Relaxed structures: P42/mnm TiO2(110) on F-43m InAs(110)

4 cells of TiO2(110) on 3 of InAs(110), with [001] along [001]; the film is strained by +2.9% and −0.5% in the plane and −0.8% along its normal. The learned potential PET-MAD placed the film on the substrate, for up to three pairs of terminations. DFT then relaxed up to 6 Å on each side of the interface, with the rest of the substrate held and the rest of the film rigid, and the same atoms of each slab alone.

The strained slab of P42/mnm TiO2(110) alone (96 O and 48 Ti atoms), relaxed in r2SCAN+rVV10:
144
Lattice="0 6.0877 0 -12.914 0 0 0 0 32" pbc="T T F"
O -8.611 2.147 6.722
O -2.154 2.148 6.721
O -8.611 5.191 6.721
O -2.154 5.191 6.722
Ti -8.615 0.661 7.746
Ti -2.158 0.662 7.746
Ti -8.614 3.705 7.746
Ti -2.158 3.706 7.746
O -10.633 0.612 7.821
O -6.594 0.612 7.832
O -4.176 0.612 7.822
O -0.137 0.613 7.832
O -10.633 3.656 7.822
O -6.594 3.656 7.832
O -4.176 3.656 7.821
O -0.137 3.656 7.832
Ti -11.842 2.124 8.13
Ti -5.387 2.124 8.13
Ti -11.841 5.168 8.13
Ti -5.382 5.169 8.13
O -8.612 2.1 9.236
O -2.155 2.099 9.236
O -8.613 5.143 9.236
O -2.156 5.143 9.236
O -11.829 2.117 9.918
O -5.372 2.117 9.918
O -11.829 5.161 9.918
O -5.372 5.16 9.918
Ti -8.516 2.117 11.068
Ti -2.059 2.118 11.068
Ti -8.519 5.161 11.068
Ti -2.062 5.162 11.068
O -9.895 0.587 11.18
O -7.318 0.59 11.164
O -3.438 0.588 11.18
O -0.861 0.591 11.164
O -9.895 3.632 11.18
O -7.318 3.633 11.164
O -3.438 3.632 11.18
O -0.861 3.634 11.165
Ti -11.739 0.589 11.276
Ti -5.281 0.59 11.276
Ti -11.738 3.633 11.274
Ti -5.282 3.633 11.275
O -11.837 2.111 12.43
O -5.38 2.111 12.43
O -11.837 5.155 12.43
O -5.38 5.155 12.43
O -8.604 2.111 13.137
O -2.147 2.111 13.137
O -8.604 5.155 13.137
O -2.147 5.155 13.137
O -10.576 0.594 14.392
Ti -8.605 0.589 14.393
O -6.637 0.584 14.393
O -4.119 0.594 14.392
Ti -2.148 0.589 14.393
O -0.18 0.584 14.393
Ti -11.834 2.111 14.393
Ti -5.377 2.111 14.393
O -10.576 3.638 14.392
Ti -8.605 3.633 14.393
O -6.637 3.628 14.393
O -4.119 3.638 14.392
Ti -2.148 3.633 14.393
O -0.18 3.628 14.393
Ti -11.834 5.155 14.393
Ti -5.377 5.155 14.393
O -8.608 2.111 15.648
O -2.151 2.111 15.648
O -8.608 5.155 15.648
O -2.151 5.155 15.648
O -11.833 2.111 16.355
O -5.376 2.111 16.355
O -11.833 5.155 16.355
O -5.376 5.155 16.355
Ti -11.834 0.589 17.612
O -9.866 0.584 17.612
O -7.347 0.594 17.61
Ti -5.377 0.589 17.612
O -3.409 0.584 17.612
O -0.89 0.594 17.61
Ti -8.606 2.111 17.612
Ti -2.149 2.111 17.612
Ti -11.834 3.633 17.612
O -9.866 3.628 17.612
O -7.347 3.638 17.61
Ti -5.377 3.633 17.612
O -3.409 3.628 17.612
O -0.89 3.638 17.61
Ti -8.606 5.155 17.612
Ti -2.149 5.155 17.612
O -11.837 2.111 18.867
O -5.38 2.111 18.867
O -11.837 5.155 18.867
O -5.38 5.155 18.867
O -8.604 2.111 19.574
O -2.147 2.111 19.574
O -8.604 5.155 19.574
O -2.147 5.155 19.574
Ti -8.491 0.593 20.72
Ti -2.034 0.593 20.72
Ti -8.491 3.637 20.72
Ti -2.034 3.637 20.72
O -10.544 0.588 20.845
O -6.666 0.584 20.833
O -4.087 0.588 20.845
O -0.209 0.584 20.833
O -10.544 3.632 20.845
O -6.666 3.628 20.833
O -4.087 3.632 20.845
O -0.209 3.628 20.833
Ti -11.73 2.121 20.942
Ti -5.273 2.121 20.942
Ti -11.73 5.165 20.942
Ti -5.273 5.165 20.942
O -8.603 2.111 22.077
O -2.146 2.111 22.077
O -8.603 5.155 22.077
O -2.146 5.155 22.077
O -11.84 2.103 22.774
O -5.383 2.103 22.774
O -11.84 5.147 22.774
O -5.383 5.147 22.774
Ti -8.615 2.117 23.86
Ti -2.158 2.117 23.86
Ti -8.615 5.16 23.86
Ti -2.158 5.16 23.86
O -9.821 0.59 24.165
O -7.4 0.592 24.172
O -3.364 0.59 24.165
O -0.943 0.592 24.172
O -9.821 3.634 24.165
O -7.4 3.635 24.172
O -3.364 3.634 24.165
O -0.943 3.635 24.172
Ti -11.847 0.612 24.26
Ti -5.389 0.612 24.26
Ti -11.847 3.656 24.26
Ti -5.389 3.656 24.26
O -11.836 2.119 25.285
O -5.379 2.119 25.285
O -11.836 5.163 25.285
O -5.379 5.163 25.285
